Relaxed structures from a DFT study of interstitial H near the interface of SiO2 on Si0.75Ge0.25(001) strained to Si

They can include metastable forms and reference structures, such as a clean host or a free molecule. Learned potentials proposed many of the starting structures, and made any amorphous part.

A periodic cell (Ge20H7O69Si113, net moment 1 μB), relaxed in r2SCAN:
209
Lattice="10.8886 0 0 0 10.8886 0 0.5327 0.1803 30.2467" pbc="T T T"
O 8.329 2.708 0.218
Si 4.413 4.097 0.647
Si 1.599 7.04 0.648
Si 1.292 1.302 0.713
Si 9.136 9.11 0.742
Si 4.001 9.384 0.68
Si 7.257 1.576 0.77
Si 9.438 3.767 0.844
Si 7.474 7.377 0.758
Si 2.83 5.403 1.851
Si 5.595 8.187 1.937
Si 2.816 0.054 1.979
Si 8.331 5.517 1.961
Si 0.082 8.227 1.972
Si 5.694 2.771 2.062
Si 8.293 10.851 2.089
Si 0.039 2.597 2.179
Si 4.224 1.41 3.328
Si 1.499 4.06 3.313
Si 4.195 6.792 3.251
Si 1.483 9.545 3.344
Si 7.013 4.153 3.4
Si 9.696 6.806 3.373
Si 6.86 9.551 3.404
Si 9.603 1.277 3.526
Si 2.877 2.76 4.705
Ge 5.533 5.445 4.734
Si 2.873 8.17 4.65
Si 8.297 8.184 4.702
Si 8.309 2.759 4.778
Ge 0.139 5.408 4.754
Ge 0.119 10.817 4.836
Ge 5.508 10.903 4.787
Ge 1.52 1.395 6.147
Ge 1.538 6.832 6.129
Ge 6.945 6.84 6.143
Si 4.153 9.495 6.142
Ge 6.931 1.41 6.174
Si 4.19 4.077 6.154
Si 9.661 4.057 6.179
Si 9.606 9.472 6.188
Si 5.543 2.756 7.544
Si 2.868 5.441 7.536
Si 8.3 5.426 7.514
Si 10.999 8.149 7.525
Si 5.541 8.19 7.523
Si 2.842 10.869 7.526
Si 8.292 10.882 7.539
Si 11.013 2.722 7.552
Si 4.182 1.379 8.865
Si 9.635 1.367 8.91
Si 1.512 4.065 8.888
Si 6.948 4.08 8.893
Si 4.202 6.828 8.904
Si 9.646 6.788 8.875
Si 1.475 9.51 8.88
Si 6.915 9.532 8.888
Si 8.292 8.159 10.216
Si 2.879 2.735 10.267
Si 8.297 2.743 10.287
Ge 5.569 5.434 10.286
Ge 10.999 5.399 10.265
Si 2.847 8.197 10.269
Ge 5.52 10.905 10.264
Ge 10.991 10.855 10.291
Si 9.591 9.469 11.644
Ge 1.529 1.368 11.678
Ge 6.887 1.413 11.699
Si 4.215 4.063 11.693
Si 9.652 4.061 11.702
Ge 1.51 6.788 11.669
Ge 6.972 6.829 11.695
Si 4.161 9.564 11.681
Si 11.036 2.717 13.048
Si 10.933 8.1 13.006
Si 5.552 8.234 12.997
Si 8.22 10.821 12.985
Si 2.908 5.428 13.067
Si 8.332 5.429 13.095
Si 2.855 10.901 13.135
Si 5.532 2.778 13.161
Si 9.602 1.286 14.251
Si 1.415 9.428 14.315
Si 1.552 4.056 14.41
Si 4.263 6.883 14.372
Si 6.875 9.528 14.429
Si 6.973 4.133 14.503
Si 9.644 6.798 14.499
Si 4.18 1.416 14.563
Si 10.893 10.749 15.586
Si 8.37 2.649 15.703
Si 2.801 8.156 15.702
Ge 11.088 5.411 15.822
Ge 5.765 5.739 15.844
Si 8.271 8.222 15.803
Si 3.024 2.974 15.947
Ge 5.574 10.914 15.912
O 1.071 0.883 16.302
Si 10.074 3.614 16.983
Si 4.206 4.603 17.088
Si 1.812 6.575 17.129
Si 3.951 9.606 17.102
Si 9.416 9.759 17.099
Si 7.295 1.162 17.157
Si 0.809 2.004 17.443
O 2.316 2.623 17.449
Ge 6.935 7.187 17.497
O 3.026 5.606 17.66
O 8.366 10.906 17.66
H 3.021 10.53 17.811
H 9.65 3.979 18.348
O 5.016 3.981 18.361
O 1.11 7.223 18.45
O 9.996 8.978 18.427
O 6.804 2.014 18.463
Si 5.341 8.57 18.621
O 11.207 1.209 18.769
Si 6.326 3.418 19.11
O 7.554 4.486 19.143
O 9.596 6.43 19.2
Si 10.637 7.686 19.177
Si 8.011 6.042 19.369
O 5.926 9.876 19.459
O 4.785 7.542 19.789
Si 10.931 1.254 20.354
O 5.867 3.142 20.622
O 9.342 1.203 20.729
O 11.045 8.156 20.675
O 0.684 2.628 20.884
O 4.656 0.828 21.028
O 7.736 6.347 20.957
Si 5.64 10.44 20.954
O 0.709 10.799 20.988
O 3.272 3.013 21.237
Si 4.582 7.701 21.392
Si 4.727 2.384 21.472
O 1.6 4.997 21.625
Si 10.938 9.46 21.624
O 7.045 10.918 21.569
O 3.054 7.301 21.744
Si 8.598 0.28 21.845
Si 1.79 3.376 21.78
O 4.933 9.237 21.791
O 9.359 9.739 21.885
O 5.546 6.728 22.248
Si 7.044 6.148 22.41
Si 2.331 6.102 22.551
O 7.008 4.593 22.887
O 5.208 2.58 23.011
O 0.786 9.188 23.032
O 8.724 0.997 23.281
O 1.526 2.852 23.285
O 3.474 5.287 23.361
O 7.794 7 23.573
O 1.32 6.705 23.653
Si 6.211 3.546 23.843
H 1.986 3.256 24.028
Si 0.695 8.086 24.203
O 10.064 7.811 24.606
Si 8.075 1.232 24.732
O 7.199 2.594 24.698
O 5.353 4.424 24.906
Si 3.916 5.148 24.896
Si 8.607 7.249 24.948
O 7.164 10.824 25.146
O 2.756 4.214 25.545
O 1.49 8.612 25.501
O 4.002 6.6 25.604
O 8.727 5.835 25.747
O 9.307 1.442 25.758
O 7.918 8.376 25.897
O 5.406 8.854 25.972
Si 6.866 9.58 26.149
H 2.909 10.605 26.145
O 0.757 2.699 26.37
Si 4.55 7.669 26.682
Si 2.175 9.459 26.686
Si 2.03 3.575 26.84
Si 10.156 2.249 26.864
O 9.363 3.626 27.207
Si 8.969 5.203 27.218
O 3.27 8.423 27.411
O 3.108 2.627 27.576
O 5.274 4.172 27.65
O 6.92 10.199 27.651
O 1.619 4.796 27.806
O 5.4 6.851 27.794
O 1.093 9.962 27.77
O 10.178 6.045 27.926
O 5.366 1.46 27.954
O 7.598 5.366 28.049
O 10.364 1.208 28.095
Si 4.563 2.832 28.249
Si 6.023 5.446 28.345
Si 6.155 0.259 28.717
Si 0.568 5.53 28.787
Si 11.031 10.792 28.801
H 3.318 8.416 29.19
O 9.928 9.774 29.409
O 1.388 6.739 29.501
O 5.087 10.21 29.52
H 7.694 7.316 29.575
O 7.207 0.955 29.708
O 4.429 3.116 29.835
O 10.917 4.464 29.855
O 5.766 5.363 29.944
H 2.346 2.449 29.991
O 1.015 0.357 30.073
O 3.335 8.388 30.187

A periodic cell (Ge20H7O69Si113, charge -1), relaxed in r2SCAN:
209
Lattice="10.8886 0 0 0 10.8886 0 0.5327 0.1803 30.2467" pbc="T T T"
O 2.842 8.177 0.102
O 8.333 2.769 0.221
Si 8.138 9.4 0.17
Si 4.366 4.104 0.647
Si 1.704 7.088 0.602
Si 3.956 9.293 0.628
Si 1.25 1.172 0.711
Si 7.207 1.67 0.739
Si 7.407 7.272 0.728
Si 9.484 3.767 0.851
H 10.338 9.067 1.284
Si 2.816 5.4 1.859
Si 5.595 8.164 1.898
Si 8.355 5.48 1.978
Si 2.834 10.872 1.977
Si 8.229 10.864 1.963
Si 5.67 2.813 2.063
Si 0.267 8.146 2.101
Si 0.075 2.563 2.164
Si 4.219 1.396 3.301
Si 1.503 4.045 3.314
Si 4.239 6.759 3.256
Si 6.883 9.53 3.32
Si 7.047 4.12 3.414
Si 9.7 6.803 3.37
Si 1.584 9.518 3.446
Si 9.608 1.21 3.458
Si 2.893 2.746 4.702
Ge 0.14 5.395 4.747
Ge 5.574 5.425 4.739
Si 2.954 8.129 4.717
Si 8.308 8.205 4.678
Ge 5.531 10.874 4.733
Si 8.341 2.701 4.765
Ge 0.136 10.797 4.827
Ge 1.534 1.377 6.138
Si 4.223 4.057 6.147
Ge 1.558 6.793 6.13
Ge 6.977 6.839 6.13
Ge 6.951 1.361 6.153
Si 9.678 4.028 6.164
Si 4.218 9.49 6.161
Si 9.631 9.453 6.183
Si 0.15 2.71 7.55
Si 5.578 2.725 7.53
Si 2.897 5.416 7.539
Si 8.326 5.41 7.503
Si 0.141 8.13 7.521
Si 5.591 8.18 7.54
Si 2.869 10.856 7.522
Si 8.313 10.856 7.541
Si 4.208 1.365 8.863
Si 9.656 1.355 8.905
Si 1.537 4.047 8.893
Si 6.97 4.064 8.882
Si 4.229 6.816 8.902
Si 9.673 6.77 8.872
Si 1.5 9.497 8.876
Si 6.953 9.514 8.908
Si 8.325 8.14 10.225
Si 2.906 2.721 10.269
Si 8.32 2.734 10.282
Ge 5.594 5.419 10.28
Ge 11.026 5.388 10.266
Si 2.873 8.187 10.268
Ge 11.014 10.844 10.285
Ge 5.546 10.895 10.264
Si 9.62 9.459 11.645
Ge 1.552 1.355 11.675
Ge 6.91 1.406 11.697
Si 4.239 4.056 11.69
Si 9.675 4.051 11.7
Ge 1.533 6.781 11.669
Ge 6.994 6.814 11.695
Si 4.185 9.555 11.68
Si 11.06 2.708 13.044
Si 10.958 8.094 13.009
Si 5.575 8.224 12.996
Si 8.244 10.812 12.982
Si 2.932 5.422 13.066
Si 8.354 5.419 13.097
Si 2.877 10.892 13.134
Si 5.555 2.773 13.16
Si 9.624 1.28 14.246
Si 1.436 9.424 14.318
Si 1.572 4.051 14.407
Si 4.283 6.879 14.374
Si 6.896 9.521 14.427
Si 6.992 4.128 14.505
Si 9.662 6.794 14.499
Si 4.199 1.415 14.559
Si 10.911 10.748 15.585
Si 8.391 2.644 15.698
Si 2.82 8.152 15.705
Ge 11.108 5.409 15.818
Ge 5.785 5.738 15.848
Si 8.285 8.215 15.806
Si 3.041 2.97 15.946
Ge 5.597 10.916 15.905
O 1.084 0.885 16.305
Si 10.088 3.618 16.979
Si 4.223 4.6 17.087
Si 1.828 6.572 17.13
Si 3.968 9.616 17.091
Si 9.431 9.756 17.093
Si 7.316 1.163 17.154
Si 0.821 2.009 17.442
O 2.331 2.623 17.449
Ge 6.946 7.19 17.51
O 3.041 5.601 17.661
O 8.383 10.904 17.658
H 3.036 10.542 17.794
H 9.654 3.983 18.34
O 5.035 3.982 18.359
O 10.011 8.972 18.417
O 6.83 2.024 18.457
O 1.118 7.213 18.451
Si 5.346 8.583 18.617
O 11.207 1.22 18.765
Si 6.34 3.419 19.117
O 7.562 4.494 19.172
O 9.603 6.431 19.211
Si 10.647 7.684 19.177
Si 8.017 6.051 19.396
O 5.932 9.883 19.461
O 4.758 7.559 19.769
Si 10.927 1.269 20.351
O 5.866 3.123 20.617
O 9.338 1.217 20.722
O 11.052 8.167 20.668
O 0.681 2.643 20.876
O 4.643 0.823 21.029
O 7.75 6.37 20.982
Si 5.639 10.443 20.958
O 0.707 10.812 20.976
O 3.266 3.021 21.214
Si 4.561 7.702 21.376
Si 4.715 2.382 21.468
O 1.585 5.01 21.62
Si 10.938 9.473 21.616
O 7.041 10.933 21.568
O 3.033 7.312 21.728
Si 8.597 0.293 21.844
Si 1.79 3.391 21.775
O 4.936 9.231 21.785
O 9.356 9.751 21.862
O 5.516 6.703 22.201
Si 7.017 6.152 22.421
Si 2.318 6.115 22.552
O 6.995 4.588 22.863
O 5.191 2.583 23.004
O 0.79 9.204 23.015
O 8.734 1.009 23.276
O 1.537 2.854 23.273
O 3.462 5.285 23.338
O 7.686 7.008 23.621
O 1.315 6.728 23.653
Si 6.199 3.55 23.834
H 1.971 3.265 24.029
Si 0.649 8.101 24.188
O 9.994 7.809 24.469
Si 8.074 1.244 24.729
O 7.196 2.604 24.674
O 5.345 4.434 24.887
Si 3.911 5.169 24.88
Si 8.568 7.28 24.958
O 7.161 10.838 25.121
O 2.751 4.243 25.533
O 4.016 6.635 25.534
O 1.339 8.643 25.521
O 9.294 1.466 25.759
O 8.736 5.885 25.771
O 7.943 8.432 25.918
O 5.425 8.867 25.957
H 2.8 10.634 26.058
Si 6.857 9.619 26.162
O 0.711 2.78 26.304
Si 4.515 7.704 26.651
Si 2.121 9.484 26.665
Si 1.969 3.651 26.822
Si 10.141 2.297 26.855
O 9.334 3.661 27.201
Si 8.921 5.23 27.246
O 3.227 8.45 27.283
O 2.988 2.689 27.614
O 5.171 4.17 27.64
O 6.885 10.291 27.637
O 1.532 4.903 27.732
O 5.348 6.851 27.751
O 1.079 10.016 27.775
O 5.212 1.448 27.924
O 7.505 5.331 27.996
O 10.082 6.074 28.025
O 10.396 1.286 28.091
Si 4.461 2.837 28.262
Si 5.937 5.446 28.317
Si 6.093 0.323 28.724
Si 0.536 5.586 28.811
Si 10.958 10.8 28.775
O 9.756 9.797 29.17
O 1.357 6.775 29.534
O 7.106 1.221 29.604
H 7.547 7.012 29.623
O 5.077 10.264 29.556
H 2.349 2.224 29.93
O 4.359 3.115 29.855
O 10.969 4.46 29.864
O 5.685 5.357 29.915
O 0.823 0.292 30.145

A periodic cell (Ge20H7O69Si113, charge +1), relaxed in HSE06:
209
Lattice="10.8886 0 0 0 10.8886 0 0.5327 0.1803 30.2467" pbc="T T T"
O 2.834 8.163 0.165
O 8.321 2.702 0.262
Si 4.419 4.106 0.628
Si 1.738 7.022 0.608
Si 8.855 9.206 0.587
Si 3.946 9.294 0.634
Si 1.253 1.202 0.682
Si 7.398 7.305 0.743
Si 7.228 1.577 0.765
Si 9.455 3.754 0.828
H 10.355 8.823 1.121
Si 2.865 5.375 1.874
Si 8.337 5.498 1.967
Si 5.579 8.185 1.955
Si 2.825 10.898 1.96
Si 0.081 2.592 2.149
Si 5.674 2.763 2.052
Si 8.265 10.881 2.121
Si 0.323 8.016 2.202
Si 4.208 1.39 3.316
Si 1.515 4.048 3.318
Si 4.224 6.757 3.283
Si 7.003 4.133 3.398
Si 9.658 6.767 3.426
Si 6.856 9.531 3.414
Si 1.549 9.574 3.433
Si 9.659 1.272 3.511
Si 2.885 2.745 4.715
Si 2.918 8.143 4.705
Si 8.294 8.191 4.737
Si 8.328 2.738 4.767
Ge 0.161 5.381 4.774
Ge 5.553 5.429 4.76
Ge 5.508 10.902 4.784
Ge 0.13 10.817 4.873
Ge 1.544 6.817 6.148
Ge 1.534 1.394 6.17
Ge 6.941 1.398 6.168
Si 9.667 4.037 6.185
Si 4.198 4.062 6.162
Ge 6.952 6.827 6.164
Si 4.183 9.496 6.168
Si 9.617 9.466 6.212
Si 5.56 2.745 7.548
Si 8.317 5.415 7.527
Si 11.013 8.141 7.543
Si 5.559 8.186 7.549
Si 2.857 10.864 7.544
Si 0.134 2.719 7.57
Si 2.881 5.429 7.551
Si 8.297 10.88 7.552
Si 4.198 1.374 8.874
Si 9.642 1.363 8.921
Si 1.521 4.061 8.902
Si 6.957 4.072 8.899
Si 4.21 6.822 8.916
Si 9.66 6.779 8.886
Si 1.486 9.505 8.892
Si 6.929 9.53 8.906
Si 8.306 8.153 10.22
Si 2.892 2.73 10.269
Si 8.304 2.739 10.293
Ge 5.581 5.43 10.29
Ge 11.013 5.398 10.278
Si 2.855 8.192 10.278
Ge 5.533 10.905 10.275
Ge 11.001 10.852 10.295
Si 9.601 9.466 11.643
Ge 1.54 1.365 11.677
Ge 6.896 1.414 11.709
Si 4.223 4.062 11.69
Si 9.658 4.058 11.702
Ge 1.518 6.789 11.681
Ge 6.981 6.827 11.696
Si 4.167 9.562 11.681
Si 11.042 2.714 13.038
Si 10.939 8.105 13.009
Si 5.556 8.232 12.991
Si 8.229 10.813 12.981
Si 2.92 5.425 13.064
Si 8.338 5.426 13.091
Si 2.863 10.898 13.132
Si 5.536 2.781 13.16
Si 9.612 1.284 14.236
Si 1.424 9.431 14.315
Si 1.556 4.052 14.394
Si 4.27 6.883 14.365
Si 6.878 9.523 14.419
Si 6.975 4.135 14.495
Si 9.643 6.801 14.489
Si 4.182 1.418 14.554
Si 10.895 10.753 15.579
Si 8.376 2.647 15.675
Si 2.81 8.155 15.692
Ge 11.093 5.413 15.792
Ge 5.773 5.744 15.837
Si 8.26 8.213 15.793
Si 3.017 2.971 15.935
Ge 5.58 10.915 15.893
O 1.058 0.884 16.306
Si 10.071 3.624 16.95
Si 7.301 1.167 17.133
Si 4.204 4.6 17.069
Si 1.813 6.572 17.109
Si 3.958 9.614 17.084
Si 9.408 9.754 17.072
Si 0.799 2.017 17.435
O 2.307 2.628 17.426
Ge 6.932 7.185 17.501
O 3.024 5.603 17.629
O 8.367 10.907 17.621
H 3.022 10.543 17.77
O 5.023 3.982 18.328
H 9.621 4.008 18.298
O 6.81 2.029 18.425
O 1.095 7.213 18.416
O 9.99 8.961 18.381
Si 5.334 8.582 18.615
O 11.182 1.255 18.765
Si 6.32 3.416 19.095
O 7.545 4.486 19.144
O 9.589 6.43 19.189
Si 10.63 7.683 19.151
Si 8.012 6.034 19.379
O 5.919 9.879 19.451
O 4.756 7.556 19.763
Si 10.912 1.278 20.353
O 5.837 3.122 20.591
O 11.045 8.175 20.632
O 9.327 1.221 20.731
O 0.664 2.644 20.892
Si 5.63 10.437 20.949
O 4.637 0.815 21.015
O 7.746 6.339 20.963
O 0.695 10.815 20.955
O 3.251 3.006 21.231
Si 4.566 7.7 21.369
Si 4.704 2.371 21.453
O 1.584 5 21.643
Si 10.929 9.474 21.585
O 7.034 10.92 21.559
O 3.044 7.295 21.722
Si 8.587 0.277 21.832
Si 1.777 3.38 21.787
O 4.929 9.229 21.776
O 9.349 9.741 21.836
O 5.533 6.716 22.199
Si 7.022 6.139 22.401
Si 2.325 6.111 22.551
O 6.979 4.585 22.869
O 5.199 2.563 22.984
O 0.775 9.199 22.987
O 8.725 0.963 23.281
O 1.523 2.847 23.287
O 3.468 5.29 23.349
O 7.728 6.985 23.591
O 1.339 6.739 23.659
Si 6.193 3.528 23.818
H 1.971 3.262 24.027
Si 0.663 8.111 24.166
O 10.023 7.802 24.502
Si 8.074 1.233 24.72
O 7.196 2.586 24.663
O 5.33 4.381 24.894
Si 3.92 5.151 24.877
Si 8.588 7.261 24.927
O 7.168 10.839 25.167
O 2.744 4.251 25.547
O 1.363 8.683 25.49
O 4.05 6.598 25.567
O 9.303 1.476 25.748
O 8.747 5.869 25.757
O 7.937 8.399 25.891
O 5.422 8.855 25.981
Si 6.867 9.585 26.15
H 2.807 10.658 26.149
O 0.744 2.748 26.375
Si 4.522 7.684 26.663
Si 2.125 9.468 26.668
Si 10.145 2.286 26.846
Si 2.022 3.616 26.834
O 9.348 3.653 27.215
Si 8.961 5.23 27.221
O 3.22 8.422 27.289
O 3.092 2.659 27.574
O 5.285 4.159 27.667
O 6.909 10.208 27.658
O 1.619 4.83 27.818
O 5.36 6.849 27.787
O 1.052 9.954 27.796
O 5.334 1.463 28.015
O 7.584 5.4 28.042
O 10.159 6.058 27.971
O 10.363 1.244 28.083
Si 4.537 2.845 28.258
Si 6.005 5.463 28.324
Si 6.135 0.246 28.726
Si 0.565 5.545 28.799
Si 10.971 10.798 28.764
O 9.777 9.806 29.309
O 1.348 6.734 29.581
H 7.672 7.261 29.554
O 5.107 10.194 29.557
O 7.209 0.929 29.721
O 4.361 3.153 29.843
O 10.921 4.446 29.848
H 2.35 2.24 29.887
O 5.776 5.364 29.939
O 0.834 0.29 30.147

A periodic cell (Ge20H7O69Si113, charge +1), relaxed in HSE06:
209
Lattice="10.8886 0 0 0 10.8886 0 0.5327 0.1803 30.2467" pbc="T T T"
O 8.323 2.706 0.259
Si 4.419 4.107 0.637
Si 1.59 7.013 0.639
Si 1.276 1.265 0.704
Si 9.141 9.107 0.745
Si 4.01 9.383 0.674
Si 7.251 1.562 0.769
Si 9.439 3.767 0.847
Si 7.468 7.363 0.764
Si 2.843 5.404 1.871
Si 2.799 0.031 1.994
Si 8.324 5.512 1.979
Si 0.089 8.213 1.979
Si 5.597 8.173 1.956
Si 5.682 2.758 2.058
Si 8.293 10.847 2.098
Si 0.05 2.595 2.176
Si 4.22 1.393 3.331
Si 1.497 4.061 3.322
Si 4.202 6.78 3.283
Si 6.999 4.14 3.402
Si 9.702 6.792 3.382
Si 1.475 9.532 3.368
Si 6.855 9.553 3.411
Si 9.615 1.272 3.523
Si 2.878 2.753 4.71
Si 2.873 8.164 4.679
Si 8.299 8.182 4.706
Si 8.313 2.75 4.781
Ge 0.144 5.403 4.768
Ge 5.54 5.437 4.751
Ge 0.121 10.816 4.848
Ge 5.509 10.904 4.798
Ge 1.536 6.822 6.144
Ge 6.949 6.837 6.148
Ge 1.522 1.391 6.154
Ge 6.934 1.406 6.18
Si 4.189 4.07 6.159
Si 9.662 4.051 6.182
Si 4.158 9.497 6.153
Si 9.607 9.468 6.193
Si 2.873 5.436 7.548
Si 8.306 5.423 7.522
Si 11.001 8.149 7.535
Si 5.547 8.189 7.533
Si 2.846 10.87 7.537
Si 8.295 10.879 7.548
Si 11.014 2.72 7.559
Si 5.549 2.754 7.55
Si 4.186 1.379 8.871
Si 9.638 1.365 8.916
Si 1.514 4.062 8.895
Si 6.95 4.079 8.898
Si 4.206 6.825 8.911
Si 9.65 6.786 8.881
Si 1.477 9.509 8.887
Si 6.918 9.531 8.896
Si 8.296 8.157 10.217
Si 2.883 2.734 10.269
Si 8.299 2.742 10.289
Ge 5.575 5.434 10.29
Ge 11.004 5.4 10.27
Si 2.849 8.196 10.272
Ge 5.527 10.908 10.269
Ge 10.995 10.856 10.295
Si 9.595 9.468 11.642
Ge 1.535 1.367 11.678
Ge 6.891 1.415 11.705
Si 4.218 4.063 11.69
Si 9.653 4.06 11.7
Ge 1.514 6.79 11.675
Ge 6.976 6.83 11.696
Si 4.162 9.565 11.678
Si 11.038 2.718 13.04
Si 10.934 8.104 13.006
Si 5.552 8.235 12.991
Si 8.225 10.817 12.982
Si 2.914 5.428 13.063
Si 8.335 5.428 13.091
Si 2.859 10.9 13.132
Si 5.533 2.781 13.16
Si 9.609 1.286 14.239
Si 1.419 9.431 14.314
Si 1.553 4.055 14.397
Si 4.265 6.884 14.365
Si 6.875 9.526 14.42
Si 6.973 4.135 14.495
Si 9.642 6.8 14.491
Si 4.18 1.417 14.557
Si 10.893 10.752 15.58
Si 8.373 2.647 15.68
Si 2.805 8.154 15.694
Ge 11.09 5.411 15.8
Ge 5.769 5.744 15.836
Si 8.261 8.216 15.793
Si 3.017 2.972 15.936
Ge 5.576 10.912 15.899
O 1.061 0.878 16.309
Si 10.072 3.616 16.957
Si 7.298 1.165 17.137
Si 4.202 4.601 17.073
Si 1.811 6.573 17.115
Si 3.955 9.605 17.091
Si 9.409 9.755 17.078
Si 0.804 2.009 17.439
O 2.309 2.625 17.429
Ge 6.933 7.186 17.497
O 3.024 5.605 17.636
O 8.366 10.907 17.628
H 3.021 10.533 17.785
O 5.023 3.983 18.334
H 9.632 3.999 18.309
O 6.808 2.026 18.431
O 1.1 7.219 18.427
O 9.993 8.967 18.392
Si 5.335 8.574 18.622
O 11.201 1.239 18.774
Si 6.325 3.419 19.093
O 7.552 4.486 19.135
O 9.594 6.436 19.197
Si 10.635 7.689 19.16
Si 8.016 6.035 19.369
O 5.913 9.88 19.453
O 4.779 7.549 19.786
Si 10.926 1.27 20.359
O 5.853 3.133 20.596
O 11.049 8.178 20.647
O 9.341 1.214 20.735
O 0.674 2.641 20.893
Si 5.635 10.441 20.949
O 4.652 0.826 21.026
O 7.741 6.335 20.954
O 0.706 10.813 20.982
O 3.265 3.011 21.23
Si 4.586 7.706 21.389
Si 4.72 2.383 21.456
O 1.604 4.998 21.641
Si 10.937 9.472 21.606
O 7.044 10.914 21.553
O 3.063 7.298 21.743
Si 8.594 0.277 21.834
Si 1.789 3.377 21.783
O 4.932 9.241 21.787
O 9.358 9.742 21.863
O 5.56 6.743 22.24
Si 7.05 6.149 22.405
Si 2.334 6.109 22.554
O 6.996 4.6 22.892
O 5.204 2.586 22.991
O 0.772 9.193 23.019
O 8.713 0.975 23.28
O 1.535 2.845 23.284
O 3.473 5.304 23.374
O 7.811 6.994 23.566
O 1.322 6.722 23.65
Si 6.2 3.543 23.831
H 1.994 3.251 24.022
Si 0.695 8.1 24.194
O 10.071 7.819 24.622
Si 8.061 1.228 24.72
O 7.188 2.587 24.68
O 5.338 4.402 24.908
Si 3.913 5.141 24.9
Si 8.613 7.254 24.939
O 7.148 10.829 25.154
O 2.747 4.21 25.547
O 1.495 8.634 25.489
O 4.006 6.58 25.631
O 9.29 1.446 25.751
O 8.733 5.846 25.751
O 7.909 8.38 25.881
O 5.398 8.847 25.987
Si 6.856 9.577 26.14
H 2.908 10.614 26.184
O 0.753 2.682 26.38
Si 4.543 7.662 26.692
Si 2.17 9.455 26.69
Si 2.023 3.564 26.831
Si 10.144 2.239 26.853
O 9.365 3.624 27.206
Si 8.966 5.198 27.209
O 3.262 8.415 27.422
O 3.106 2.63 27.579
O 6.906 10.197 27.647
O 5.279 4.17 27.663
O 1.606 4.777 27.807
O 5.392 6.851 27.813
O 1.082 9.94 27.783
O 10.168 6.033 27.94
O 5.359 1.468 27.985
O 7.598 5.367 28.046
O 10.346 1.187 28.081
Si 4.553 2.842 28.253
Si 6.026 5.448 28.341
Si 6.161 0.262 28.71
Si 0.559 5.51 28.778
Si 11.008 10.774 28.788
H 3.316 8.403 29.219
O 9.91 9.755 29.415
O 1.381 6.711 29.51
O 5.105 10.218 29.541
H 7.714 7.313 29.578
O 7.217 0.943 29.709
O 4.4 3.142 29.839
O 10.916 4.46 29.867
O 5.781 5.364 29.947
H 2.379 2.379 29.982
O 0.966 0.341 30.082
O 3.337 8.375 30.216
